Relaxed point defects in BiTb7O12 (Pcca)

Each is one defect in a periodic cell, named by the atoms that it adds and removes. Nearby atoms may have rearranged, and its site needn't be the most stable one. Unless it was free, the lattice is the bulk crystal's, which may come from another functional.

O in place of one Tb atom (Bi4O49Tb27, charge +1), loosely relaxed in r2SCAN:
80
Lattice="0 0 10.7279 10.7281 0 0 0 10.7299 0" pbc="T T T"
Bi 5.33 0.093 0.043
Tb 3.002 2.736 0.012
Tb 8.34 2.74 0.046
Tb 5.351 5.352 0.021
O 3.973 6.873 1.041
O 1.373 3.871 1.071
O 9.284 9.209 1.063
O 6.77 1.584 1.22
O 3.893 1.167 1.293
O 9.197 4.334 1.385
O 6.854 6.426 1.402
O 1.028 6.742 1.451
O 6.447 9.335 1.521
O 1.555 9.567 1.505
O 9.59 1.444 1.558
O 4.281 3.992 1.56
Tb 2.662 5.396 2.336
Tb 8.031 10.705 2.366
Tb 10.578 8.276 2.595
Tb 5.23 2.282 2.714
Tb 10.713 3.067 2.705
Tb 5.39 7.709 2.668
O 2.456 9.551 2.657
Tb 8.007 5.344 3.034
O 1.662 9 3.8
O 6.413 3.92 3.859
O 9.63 6.747 3.859
O 1.525 4.339 3.973
O 3.87 6.456 3.964
O 9.234 9.623 3.968
O 6.808 0.932 4.066
O 0.771 1.574 4.098
O 4.74 9.239 4.16
O 9.303 3.89 4.325
O 6.765 6.831 4.313
O 4.14 1.54 4.619
Tb 7.694 2.703 5.326
Tb 5.363 5.352 5.34
Bi 5.359 0.024 5.4
Bi 0.089 0.052 5.393
Tb 2.324 2.69 5.37
Tb 0.006 5.392 5.355
Tb 3.14 8.039 5.354
Tb 8.369 8.042 5.363
O 9.361 1.452 6.393
O 3.945 3.937 6.434
O 1.388 6.987 6.366
O 6.692 9.335 6.358
O 6.878 4.251 6.736
O 9.207 6.399 6.745
O 3.92 9.818 6.739
O 1.546 1.158 6.826
O 6.34 1.339 6.832
O 4.319 6.812 6.843
O 1.051 4.025 6.872
O 9.477 9.243 7.007
Tb 2.684 5.413 7.676
Tb 8.055 10.706 7.726
Tb 10.723 2.407 8.026
Tb 5.295 3.072 8.034
Tb 10.688 7.706 8.061
Tb 5.388 8.394 8.094
Tb 2.662 0.044 8.414
Tb 8.028 5.354 8.38
O 4.214 1.466 9.148
O 9.626 3.969 9.213
O 6.394 6.718 9.208
O 1.076 9.338 9.215
O 6.971 9.535 9.242
O 3.845 4.358 9.325
O 1.502 6.424 9.318
O 9.189 1.1 9.36
O 1.36 1.608 9.628
O 3.944 9.189 9.594
O 6.716 3.829 9.66
O 9.321 6.846 9.67
Bi 10.679 0.135 10.72
Tb 10.722 5.341 10.704
Tb 2.363 7.98 10.688
Tb 7.687 8.023 10.703

O in place of one Tb atom (Bi4O49Tb27, charge +3, atomic moments summing to 1.7 μB), loosely relaxed in r2SCAN:
80
Lattice="0 0 10.7279 10.7281 0 0 0 10.7299 0" pbc="T T T"
Tb 2.957 2.734 0.012
Tb 8.358 2.706 0
Tb 5.365 5.335 0.01
Tb 10.713 5.383 0.014
Tb 7.741 7.964 0.013
Bi 0.024 10.684 0.009
O 1.378 3.938 1.025
O 4.001 6.857 1.057
O 9.34 9.206 1.109
O 6.748 1.526 1.196
O 1.444 9.616 1.235
O 9.227 4.253 1.393
O 6.897 6.395 1.389
O 9.688 1.351 1.464
O 4.298 3.924 1.536
O 1.084 6.778 1.543
O 6.51 9.278 1.517
O 3.717 1.129 1.552
O 2.414 1.21 1.942
Tb 2.691 5.366 2.342
Tb 8.047 10.718 2.338
Tb 0.026 3.009 2.651
Tb 5.413 7.661 2.692
Tb 0.123 8.458 2.703
Tb 5.355 2.352 2.78
Tb 8.083 5.347 3.021
O 9.692 6.793 3.822
O 6.451 3.927 3.861
O 1.564 4.213 3.955
O 3.833 6.481 3.973
O 9.279 9.776 4.033
O 6.862 0.947 4.07
O 4.732 9.229 4.131
O 0.61 1.505 4.181
O 9.341 3.878 4.298
O 6.794 6.801 4.313
O 4.195 1.552 4.617
O 1.224 9.188 4.599
Tb 7.734 2.729 5.343
Tb 0.046 5.35 5.328
Tb 8.417 7.974 5.297
Bi 5.395 0 5.386
Tb 2.318 2.615 5.363
Tb 5.341 5.35 5.361
Tb 3.056 8.085 5.357
Bi 10.716 10.703 5.391
O 9.333 1.413 6.404
O 3.944 3.879 6.437
O 1.427 6.83 6.42
O 6.77 9.274 6.377
O 6.872 4.249 6.745
O 9.224 6.435 6.721
O 3.981 9.809 6.744
O 1.402 0.893 6.76
O 6.373 1.307 6.847
O 4.299 6.791 6.85
O 9.719 9.38 6.811
O 1.066 3.9 6.853
Tb 2.675 5.349 7.68
Tb 8.054 10.716 7.7
Tb 0.033 7.649 8.022
Tb 5.391 8.324 8.029
Tb 10.699 2.348 8.063
Tb 5.31 3.03 8.053
Tb 8.047 5.341 8.369
Tb 2.693 10.711 8.401
O 4.235 1.397 9.223
O 9.652 3.958 9.218
O 6.443 6.742 9.215
O 1.044 9.328 9.171
O 9.166 1.064 9.323
O 3.845 4.299 9.344
O 1.486 6.417 9.327
O 6.876 9.659 9.35
O 1.366 1.495 9.63
O 6.74 3.83 9.647
O 9.339 6.87 9.628
O 3.962 9.135 9.556
Tb 2.352 7.976 10.724
Bi 5.404 10.599 10.696

O in place of one Tb atom (Bi4O49Tb27, charge -1), loosely relaxed in r2SCAN:
80
Lattice="0 0 10.7279 10.7281 0 0 0 10.7299 0" pbc="T T T"
Tb 5.341 5.339 0.023
Bi 10.68 10.704 0.033
Tb 2.991 2.714 0.06
Tb 2.325 8.002 0.136
O 9.367 9.27 0.986
O 4.001 6.871 1.055
O 6.846 1.571 1.186
O 1.507 3.672 1.263
O 3.842 1.074 1.416
O 9.786 1.277 1.443
O 6.87 6.404 1.403
O 1.385 9.829 1.364
O 4.343 3.943 1.506
O 8.999 4.021 1.562
O 6.46 9.341 1.556
O 1.288 6.944 1.792
Tb 2.622 5.323 2.344
Tb 8 0.005 2.367
Tb 5.383 2.362 2.7
Tb 10.72 3.063 2.652
Tb 5.36 7.661 2.683
Tb 10.687 8.324 2.732
Tb 2.664 0.052 3.038
Tb 8.03 5.293 3.02
O 4.232 9.309 3.8
O 1.058 1.416 3.851
O 6.422 3.934 3.898
O 9.624 6.712 3.854
O 6.902 1.06 4.027
O 1.483 4.299 4.025
O 3.87 6.377 3.952
O 9.108 9.588 3.959
O 1.377 9.201 4.239
O 3.931 1.54 4.28
O 6.721 6.85 4.308
O 9.31 3.811 4.388
Tb 5.356 5.337 5.346
Tb 2.984 7.96 5.325
Tb 2.306 2.69 5.382
Tb 7.694 2.694 5.446
Tb 10.691 5.315 5.378
Tb 8.34 7.97 5.373
Bi 5.326 10.698 5.413
Bi 10.695 10.719 5.37
O 1.351 6.8 6.322
O 3.95 3.842 6.421
O 6.71 9.114 6.509
O 9.287 1.493 6.559
O 9.2 6.38 6.723
O 1.533 1.059 6.811
O 6.82 4.302 6.776
O 4.332 6.718 6.775
O 3.715 9.551 6.819
O 1.049 3.932 6.902
O 9.62 9.263 6.897
O 6.439 1.367 6.991
Tb 2.7 5.344 7.674
Tb 8.013 10.617 7.728
Tb 10.699 2.353 8.066
Tb 5.324 3.043 8.065
Tb 10.692 7.646 8.051
Tb 5.239 8.294 8.101
Tb 8.054 5.367 8.406
Tb 2.635 10.667 8.434
O 2.451 7.329 8.745
O 9.392 3.763 8.989
O 4.129 1.418 9.118
O 3.809 4.313 9.347
O 6.321 6.721 9.257
O 6.851 9.559 9.311
O 9.257 0.852 9.436
O 1.441 6.398 9.401
O 9.17 7.046 9.446
O 0.849 9.395 9.372
O 6.668 3.82 9.705
O 1.277 1.397 9.82
O 3.936 9.3 9.782
Bi 5.378 0.046 10.695
Tb 8.381 2.758 10.705
Tb 7.687 7.97 10.681

O in place of one Tb atom (Bi4O49Tb27, charge -3), loosely relaxed in r2SCAN:
80
Lattice="0 0 10.7279 10.7281 0 0 0 10.7299 0" pbc="T T T"
Tb 0.015 5.339 0.049
Tb 5.397 5.309 0.04
Tb 7.703 7.955 0.032
Tb 8.456 2.681 0.082
O 1.634 4.086 0.761
O 8.568 4.931 0.955
O 6.793 1.578 1.146
O 3.956 6.842 1.055
O 9.276 9.046 1.172
O 3.847 1.062 1.4
O 9.579 1.18 1.395
O 6.75 6.485 1.439
O 1.528 9.629 1.374
O 4.352 3.94 1.522
O 1.048 6.766 1.518
O 9.595 3.986 1.576
O 6.429 9.338 1.551
Tb 2.633 5.301 2.314
Tb 8.068 10.7 2.377
Tb 5.374 2.347 2.697
Tb 5.343 7.663 2.688
Tb 0.009 8.344 2.704
Tb 2.664 10.726 3.009
Tb 8.089 5.324 3.114
O 4.284 9.333 3.832
O 6.403 3.953 3.864
O 9.688 6.755 3.864
O 6.914 1.07 3.99
O 1.176 1.277 3.962
O 3.922 6.437 3.972
O 9.193 9.609 4.004
O 1.732 4.479 4.13
O 1.458 9.102 4.24
O 3.97 1.559 4.264
O 6.784 6.836 4.324
O 9.153 4.068 4.621
Tb 2.309 2.718 5.299
Tb 0.039 5.314 5.31
Bi 0.094 0.003 5.369
Bi 5.348 0.005 5.381
Tb 7.719 2.7 5.398
Tb 5.354 5.326 5.357
Tb 3.038 7.978 5.359
Tb 8.411 7.997 5.41
O 3.981 3.834 6.426
O 1.427 6.861 6.444
O 9.351 1.505 6.45
O 6.744 9.137 6.454
O 1.578 1.116 6.831
O 6.847 4.313 6.781
O 9.236 6.391 6.767
O 3.81 9.557 6.798
O 1.06 3.962 6.903
O 4.324 6.701 6.887
O 6.471 1.393 6.952
O 9.567 9.25 6.994
Tb 2.676 5.329 7.713
Tb 8.052 10.7 7.719
Tb 0.013 7.647 8.037
Tb 0.009 2.348 8.059
Tb 5.373 3.038 8.052
Tb 5.379 8.315 8.066
Tb 8.082 5.326 8.408
Tb 2.692 10.701 8.39
O 4.261 1.405 9.142
O 1.215 9.217 9.09
O 9.701 3.967 9.229
O 6.428 6.684 9.233
O 9.133 1.146 9.276
O 3.903 4.307 9.325
O 1.509 6.385 9.345
O 6.954 9.547 9.323
O 9.34 6.9 9.625
O 1.377 1.482 9.68
O 6.756 3.797 9.654
O 4.019 9.158 9.678
Bi 5.414 0.012 10.723
Tb 3.031 2.689 10.714
Tb 2.344 8 10.712
Bi 10.632 10.67 10.71

O in place of one Tb atom (Bi4O49Tb27, charge -5), loosely relaxed in r2SCAN:
80
Lattice="0 0 10.7279 10.7281 0 0 0 10.7299 0" pbc="T T T"
Tb 0.013 5.318 0.012
Tb 2.332 7.959 0.023
Bi 5.29 0.047 0.086
Bi 0.043 10.641 0.051
O 6.764 1.499 1.036
O 1.385 3.787 1.028
O 3.984 6.814 1.038
O 9.277 9.161 1.066
O 3.864 1.172 1.302
O 4.372 3.932 1.299
O 9.19 4.283 1.344
O 1.421 9.478 1.297
O 6.885 6.383 1.353
O 9.589 1.383 1.546
O 1.024 6.658 1.504
O 6.456 9.279 1.545
Tb 2.792 5.19 2.416
Tb 7.999 10.717 2.352
Tb 10.681 3.04 2.683
Tb 5.365 7.659 2.688
Tb 0.034 8.323 2.674
Tb 5.11 2.367 2.821
Tb 8.026 5.323 3.018
O 6.553 3.895 3.806
O 9.621 6.703 3.839
O 6.876 1.078 3.95
O 3.848 3.871 3.869
O 1.281 4.412 3.886
O 3.796 6.536 3.903
O 9.118 9.568 3.92
O 0.852 1.562 3.969
O 4.554 9.152 4.015
O 9.298 3.845 4.318
O 6.726 6.761 4.263
O 1.258 8.925 4.367
O 3.968 1.34 4.472
Tb 2.422 2.741 5.167
Tb 5.16 5.14 5.157
Tb 10.697 5.347 5.344
Tb 3.016 8.046 5.301
Bi 0.157 10.718 5.278
Bi 5.28 10.657 5.336
Tb 7.706 2.643 5.368
Tb 8.359 7.99 5.354
O 9.352 1.495 6.429
O 1.375 6.803 6.459
O 6.805 9.019 6.537
O 3.932 3.786 6.579
O 6.832 4.295 6.706
O 1.582 1.042 6.769
O 1.043 3.95 6.819
O 9.191 6.37 6.751
O 4.263 6.664 6.814
O 3.773 9.543 6.807
O 9.599 9.211 6.937
O 6.582 1.452 7.021
Tb 2.672 5.317 7.682
Tb 8.054 10.657 7.7
Tb 0.017 2.307 7.978
Tb 5.385 3.018 8.036
Tb 10.714 7.636 8.023
Tb 5.347 8.281 8.016
Tb 8.031 5.316 8.348
Tb 2.68 10.674 8.379
O 4.26 1.384 9.129
O 1.076 9.257 9.142
O 9.679 3.951 9.174
O 6.438 6.69 9.175
O 9.153 1.102 9.273
O 3.862 4.329 9.324
O 1.492 6.345 9.349
O 6.936 9.535 9.3
O 1.405 1.512 9.585
O 6.778 3.839 9.647
O 3.925 9.076 9.606
O 9.33 6.821 9.667
Tb 8.377 2.635 10.701
Tb 3.027 2.67 10.681
Tb 5.363 5.339 10.698
Tb 7.694 8.009 10.71

O in place of one Tb atom (Bi4O49Tb27, charge +2, atomic moments summing to 0.9 μB), loosely relaxed in r2SCAN:
80
Lattice="0 0 10.7279 10.7281 0 0 0 10.7299 0" pbc="T T T"
Tb 8.343 2.705 0.012
Tb 5.366 5.333 0.011
Tb 10.718 5.387 0.02
Tb 7.746 7.969 0.037
Bi 0.042 10.628 0.033
O 1.378 3.921 1.024
O 4.006 6.846 1.064
O 6.719 1.527 1.197
O 9.318 9.142 1.207
O 1.466 9.556 1.26
O 9.233 4.29 1.402
O 6.888 6.391 1.398
O 3.709 1.118 1.532
O 9.613 1.383 1.515
O 4.296 3.918 1.531
O 1.089 6.754 1.548
O 6.496 9.271 1.522
O 2.405 1.226 1.913
Tb 2.685 5.353 2.341
Tb 8.062 10.716 2.351
Tb 0.005 2.997 2.64
Tb 5.409 7.662 2.691
Tb 0.137 8.44 2.705
Tb 5.345 2.348 2.772
Tb 8.086 5.353 3.026
O 9.689 6.784 3.843
O 6.444 3.928 3.86
O 1.563 4.211 3.957
O 3.832 6.475 3.978
O 6.851 0.944 4.069
O 4.715 9.229 4.124
O 9.282 9.773 4.058
O 0.623 1.497 4.167
O 9.335 3.875 4.299
O 6.793 6.808 4.322
O 4.179 1.541 4.604
O 1.226 9.181 4.624
Tb 7.729 2.726 5.333
Tb 0.045 5.342 5.327
Tb 8.424 7.978 5.314
Tb 2.304 2.61 5.363
Tb 5.343 5.351 5.366
Tb 3.056 8.081 5.366
Bi 5.386 10.727 5.38
Bi 10.718 10.707 5.393
O 9.336 1.406 6.359
O 3.951 3.871 6.433
O 1.435 6.817 6.413
O 6.758 9.277 6.364
O 6.885 4.253 6.744
O 9.23 6.434 6.723
O 3.98 9.808 6.741
O 1.394 0.895 6.753
O 6.362 1.315 6.826
O 1.061 3.902 6.842
O 9.724 9.388 6.839
O 4.304 6.788 6.857
Tb 8.051 0.011 7.698
Tb 2.672 5.334 7.676
Tb 0.057 7.653 8.027
Tb 5.403 8.327 8.035
Tb 10.673 2.356 8.084
Tb 5.327 3.033 8.059
Tb 8.059 5.357 8.379
Tb 2.685 10.723 8.396
O 1.153 9.269 9.126
O 9.021 1.232 9.221
O 4.281 1.397 9.22
O 9.667 4.01 9.226
O 6.443 6.745 9.225
O 3.852 4.298 9.337
O 1.494 6.385 9.323
O 6.901 9.653 9.353
O 1.405 1.542 9.553
O 6.738 3.856 9.648
O 9.351 6.901 9.636
O 3.992 9.132 9.557
Tb 2.949 2.725 10.709
Tb 2.365 7.977 10.712
Bi 5.409 10.603 10.692

O in place of one Tb atom (Bi4O49Tb27, charge -2, atomic moments summing to 0.9 μB), loosely relaxed in r2SCAN:
80
Lattice="0 0 10.7279 10.7281 0 0 0 10.7299 0" pbc="T T T"
Tb 2.985 2.705 0.038
Tb 5.335 5.343 0.018
Bi 10.68 10.712 0.035
Tb 2.317 7.996 0.132
O 3.992 6.86 1.064
O 9.314 9.201 1.079
O 6.822 1.578 1.181
O 1.508 3.643 1.27
O 3.83 1.076 1.411
O 6.856 6.404 1.406
O 1.465 9.734 1.413
O 9.683 1.322 1.532
O 4.346 3.948 1.504
O 9.014 4.084 1.548
O 6.423 9.334 1.561
O 1.261 6.893 1.773
Tb 2.611 5.304 2.339
Tb 8.003 10.723 2.367
Tb 10.696 3.062 2.645
Tb 5.372 2.357 2.693
Tb 5.348 7.657 2.681
Tb 10.7 8.32 2.719
Tb 2.659 0.032 3.036
Tb 8.031 5.308 3.021
O 1.058 1.411 3.845
O 4.236 9.3 3.815
O 6.418 3.938 3.888
O 9.621 6.716 3.866
O 6.893 1.062 4.03
O 1.478 4.303 4.03
O 3.861 6.367 3.953
O 9.105 9.589 3.983
O 3.933 1.546 4.282
O 6.716 6.858 4.311
O 1.383 9.19 4.268
O 9.303 3.822 4.382
Tb 5.357 5.337 5.343
Tb 2.987 7.955 5.335
Tb 2.298 2.686 5.371
Tb 7.692 2.697 5.434
Tb 10.688 5.319 5.38
Tb 8.342 7.974 5.386
Bi 5.321 10.698 5.414
Bi 10.695 10.716 5.372
O 1.355 6.795 6.332
O 3.958 3.832 6.415
O 9.282 1.495 6.523
O 6.701 9.114 6.506
O 9.2 6.38 6.725
O 1.537 1.061 6.789
O 6.828 4.309 6.774
O 4.342 6.711 6.775
O 3.718 9.546 6.813
O 1.044 3.934 6.891
O 9.613 9.266 6.91
O 6.444 1.379 6.979
Tb 2.702 5.322 7.663
Tb 8.017 10.639 7.739
Tb 10.683 2.361 8.07
Tb 5.339 3.044 8.069
Tb 10.715 7.656 8.06
Tb 5.24 8.298 8.11
Tb 8.062 5.383 8.413
Tb 2.631 10.682 8.43
O 2.51 7.262 8.762
O 9.413 3.807 9.005
O 4.173 1.416 9.121
O 3.816 4.306 9.338
O 6.319 6.72 9.257
O 0.931 9.363 9.301
O 6.857 9.558 9.314
O 9.19 0.951 9.388
O 1.451 6.372 9.396
O 9.172 7.075 9.443
O 1.332 1.48 9.71
O 6.674 3.83 9.705
O 3.942 9.294 9.774
Bi 5.378 0.039 10.7
Tb 8.386 2.764 10.718
Tb 7.691 7.983 10.704

O in place of one Tb atom (Bi4O49Tb27, charge -4, atomic moments summing to 0.9 μB), loosely relaxed in r2SCAN:
80
Lattice="0 0 10.7279 10.7281 0 0 0 10.7299 0" pbc="T T T"
Tb 0.015 5.321 0.018
Tb 2.338 7.957 0.015
Bi 0.041 10.632 0.045
Bi 5.294 0.05 0.094
O 1.39 3.791 1.038
O 3.99 6.811 1.036
O 6.759 1.494 1.068
O 9.278 9.147 1.072
O 3.87 1.157 1.318
O 4.374 3.928 1.301
O 1.425 9.482 1.285
O 9.199 4.282 1.354
O 6.883 6.379 1.352
O 1.035 6.663 1.508
O 6.451 9.272 1.533
O 9.591 1.373 1.556
Tb 8.01 10.689 2.342
Tb 2.788 5.191 2.419
Tb 10.693 3.03 2.685
Tb 5.379 7.647 2.674
Tb 0.052 8.328 2.675
Tb 5.117 2.372 2.809
Tb 8.033 5.32 3.015
O 6.555 3.878 3.794
O 9.62 6.713 3.847
O 3.842 3.851 3.869
O 1.28 4.411 3.897
O 3.793 6.551 3.909
O 9.127 9.561 3.919
O 6.848 1.012 3.981
O 0.881 1.553 3.977
O 4.623 9.159 4.05
O 9.298 3.839 4.317
O 6.725 6.749 4.268
O 1.277 8.965 4.377
O 4.062 1.377 4.587
Tb 2.408 2.756 5.199
Tb 5.153 5.134 5.152
Tb 7.707 2.65 5.349
Tb 10.694 5.35 5.348
Tb 8.355 7.987 5.331
Tb 3.026 8.053 5.316
Bi 0.158 10.719 5.277
Bi 5.343 10.653 5.355
O 6.745 9.144 6.431
O 9.312 1.521 6.458
O 1.372 6.823 6.456
O 3.927 3.814 6.583
O 6.831 4.232 6.706
O 9.17 6.369 6.743
O 1.574 1.048 6.77
O 1.05 3.951 6.82
O 4.263 6.692 6.816
O 3.855 9.63 6.77
O 6.446 1.35 6.911
O 9.536 9.201 6.95
Tb 2.669 5.338 7.688
Tb 8.066 10.681 7.701
Tb 0.008 2.317 7.994
Tb 5.352 3.009 8.033
Tb 10.697 7.637 8.025
Tb 5.36 8.292 8.026
Tb 8.033 5.295 8.345
Tb 2.675 10.688 8.376
O 4.256 1.382 9.142
O 1.076 9.258 9.124
O 9.678 3.952 9.189
O 6.441 6.682 9.16
O 9.129 1.118 9.278
O 3.858 4.317 9.32
O 1.484 6.354 9.348
O 6.945 9.514 9.261
O 1.404 1.505 9.59
O 6.768 3.816 9.634
O 3.928 9.065 9.564
O 9.324 6.809 9.662
Tb 8.371 2.639 10.722
Tb 3.023 2.665 10.692
Tb 5.361 5.331 10.691
Tb 7.698 7.999 10.701

O in place of one Bi atom (Bi3O49Tb28, charge -1), loosely relaxed in r2SCAN:
80
Lattice="0 0 10.7279 10.7281 0 0 0 10.7299 0" pbc="T T T"
Tb 8.435 2.671 0.021
O 9.178 9.618 0.546
O 3.976 6.856 1.032
O 6.759 1.57 1.071
O 1.408 3.856 1.052
O 3.803 1.151 1.397
O 9.264 4.41 1.4
O 6.826 6.4 1.393
O 4.334 4.003 1.484
O 1.089 6.701 1.528
O 6.382 9.326 1.52
O 9.057 8.592 1.641
O 1.782 9.42 1.606
O 9.472 1.597 1.731
Tb 8.119 0.023 2.275
Tb 2.716 5.346 2.311
Tb 5.38 2.389 2.634
Tb 10.694 3.074 2.648
Tb 5.341 7.7 2.634
Tb 0.213 8.349 2.719
Tb 2.726 0.034 2.989
Tb 8.081 5.441 2.992
O 6.46 4.017 3.823
O 4.239 9.329 3.833
O 6.909 1.11 3.914
O 0.979 1.35 3.929
O 9.738 6.797 3.895
O 1.557 4.293 3.994
O 3.859 6.427 3.977
O 9.39 9.82 4.036
O 3.953 1.61 4.253
O 9.352 3.924 4.306
O 6.78 6.916 4.29
O 1.383 9.338 4.507
Tb 7.723 2.723 5.272
Tb 5.394 5.379 5.346
Tb 8.431 8.033 5.332
Bi 0.026 0.03 5.355
Bi 5.392 0.025 5.351
Tb 2.356 2.739 5.375
Tb 0.018 5.368 5.379
Tb 3.066 8.034 5.419
O 9.422 1.44 6.217
O 4.009 3.853 6.408
O 1.418 6.855 6.408
O 6.817 9.179 6.407
O 1.431 0.951 6.652
O 6.923 4.327 6.708
O 9.212 6.477 6.725
O 1.074 3.96 6.848
O 9.814 9.418 6.77
O 3.849 9.643 6.779
O 6.56 1.444 6.866
O 4.318 6.741 6.856
Tb 8.069 0.015 7.716
Tb 2.695 5.342 7.705
Tb 5.376 8.385 8.032
Tb 10.687 2.362 8.106
Tb 5.438 3.053 8.052
Tb 0.068 7.708 8.079
Tb 8.071 5.383 8.387
Tb 2.638 10.722 8.413
O 1.266 9.198 9.04
O 8.982 1.345 9.114
O 4.341 1.434 9.131
O 9.71 4.053 9.21
O 6.424 6.747 9.184
O 6.892 9.626 9.237
O 3.908 4.324 9.3
O 1.51 6.37 9.316
O 1.558 1.755 9.354
O 9.343 6.891 9.649
O 4.004 9.185 9.63
O 6.793 3.892 9.662
Bi 5.389 0.019 10.698
Tb 3.016 2.707 10.652
Tb 0.012 5.389 10.724
Tb 5.377 5.369 10.711
Tb 7.675 8.03 10.684
Tb 2.344 8.085 10.697

O in place of one Bi atom (Bi3O49Tb28, charge -3), loosely relaxed in r2SCAN:
80
Lattice="0 0 10.7279 10.7281 0 0 0 10.7299 0" pbc="T T T"
Bi 5.421 0.013 -0.001
Tb 0.038 5.354 0.024
Tb 5.363 5.39 0.024
Tb 8.422 2.698 0.132
Tb 7.749 8.023 0.054
O 6.766 1.569 1.14
O 1.423 3.852 1.097
O 3.964 6.877 1.087
O 9.225 9.001 1.273
O 3.843 1.113 1.42
O 9.264 4.4 1.441
O 6.87 6.401 1.428
O 4.328 4.004 1.548
O 1.069 6.698 1.527
O 1.697 9.468 1.516
O 6.411 9.302 1.556
O 9.504 1.546 1.764
Tb 8.144 10.697 2.327
Tb 2.696 5.364 2.357
Tb 0.046 8.378 2.627
Tb 5.386 2.367 2.689
Tb 0.016 3.027 2.705
Tb 5.354 7.67 2.685
Tb 2.67 10.691 2.981
Tb 8.081 5.387 3.057
O 1.153 1.43 3.833
O 4.216 9.253 3.786
O 6.944 1.098 3.947
O 6.453 3.988 3.881
O 9.709 6.735 3.898
O 1.562 4.322 4.026
O 3.884 6.378 4.018
O 9.184 9.622 4.022
O 4.01 1.541 4.299
O 9.362 3.865 4.344
O 6.767 6.868 4.336
O 1.42 9.164 4.335
Bi 5.391 10.706 5.319
Tb 2.388 2.679 5.385
Tb 7.73 2.667 5.368
Tb 5.396 5.346 5.403
Tb 0.03 5.353 5.39
Tb 3.035 8.028 5.393
Tb 8.432 7.998 5.389
Bi 0.024 10.711 5.38
O 9.327 1.503 6.445
O 1.423 6.833 6.441
O 4.038 3.826 6.47
O 6.79 9.109 6.488
O 1.579 1.1 6.753
O 6.372 1.379 6.79
O 6.92 4.291 6.786
O 9.235 6.362 6.769
O 3.836 9.62 6.787
O 1.085 3.962 6.884
O 4.325 6.717 6.902
O 9.659 9.262 6.921
Tb 2.709 5.319 7.728
Tb 8.015 10.659 7.674
Tb 0.021 2.36 8.09
Tb 5.478 3.008 8.123
Tb 0.05 7.673 8.085
Tb 5.367 8.354 8.082
Tb 2.641 0.024 8.433
Tb 8.081 5.34 8.454
O 7.965 1.753 8.902
O 1.282 9.176 9.011
O 4.338 1.425 9.2
O 6.426 6.73 9.223
O 9.718 3.983 9.276
O 3.912 4.303 9.349
O 6.954 9.564 9.319
O 9.219 1.049 9.39
O 1.532 6.331 9.351
O 1.524 1.722 9.483
O 9.359 6.848 9.688
O 4.021 9.186 9.682
O 6.767 3.965 9.784
Tb 3.023 2.681 10.713
Tb 2.32 8.092 10.712

O in place of one Bi atom (Bi3O49Tb28, charge -5), loosely relaxed in r2SCAN:
80
Lattice="0 0 10.7279 10.7281 0 0 0 10.7299 0" pbc="T T T"
Tb 7.745 8.059 0.015
O 1.421 3.854 1.001
O 3.966 6.845 1.005
O 6.808 1.593 1.091
O 9.223 9.029 1.227
O 3.847 1.094 1.339
O 9.666 1.498 1.293
O 6.85 6.408 1.349
O 9.222 4.363 1.385
O 4.319 3.997 1.464
O 1.057 6.689 1.455
O 6.376 9.302 1.475
O 1.734 9.448 1.453
Tb 8.286 0.124 2.318
Tb 2.647 5.323 2.282
Tb 5.359 2.344 2.619
Tb 5.348 7.677 2.62
Tb 0.046 8.369 2.586
Tb 10.573 2.875 2.701
Tb 2.701 10.667 2.938
Tb 8.083 5.401 2.999
O 1.266 1.419 3.724
O 6.453 3.952 3.782
O 9.704 6.752 3.825
O 4.302 9.286 3.811
O 6.701 0.957 3.876
O 9.293 1.436 3.862
O 1.502 4.321 3.945
O 3.857 6.382 3.931
O 9.187 9.482 3.947
O 3.972 1.6 4.222
O 1.445 9.161 4.226
O 9.3 4.041 4.329
O 6.74 6.855 4.259
Bi 10.582 0.154 5.156
Tb 7.84 2.535 5.158
Bi 5.313 0.036 5.348
Tb 2.342 2.689 5.31
Tb 5.398 5.316 5.315
Tb 0.014 5.381 5.317
Tb 3.003 8.027 5.329
Tb 8.39 8.019 5.35
O 3.995 3.839 6.376
O 1.408 6.865 6.403
O 6.711 9.144 6.392
O 9.343 1.541 6.512
O 1.579 1.148 6.7
O 6.891 4.34 6.698
O 9.226 6.391 6.716
O 6.512 1.434 6.822
O 1.058 3.994 6.829
O 4.328 6.69 6.83
O 3.747 9.524 6.796
O 9.557 9.266 6.903
Tb 8.076 0.009 7.7
Tb 2.671 5.335 7.663
Tb 5.423 3.04 7.977
Tb 0.008 7.711 8.026
Tb 5.348 8.349 8.013
Tb 10.716 2.33 8.09
Tb 8.054 5.359 8.344
Tb 2.597 0.023 8.363
O 1.258 9.174 8.987
O 4.328 1.426 9.082
O 8.993 1.262 9.156
O 9.686 4.036 9.175
O 6.409 6.719 9.165
O 3.883 4.319 9.278
O 1.496 6.324 9.294
O 6.934 9.563 9.259
O 1.53 1.691 9.455
O 6.743 3.88 9.609
O 9.337 6.866 9.637
O 4.027 9.188 9.651
Tb 3.008 2.674 10.648
Tb 2.318 8.076 10.646
Tb 8.441 2.657 10.672
Tb 0.011 5.326 10.714
Tb 5.366 5.36 10.679
Bi 5.436 10.729 10.683
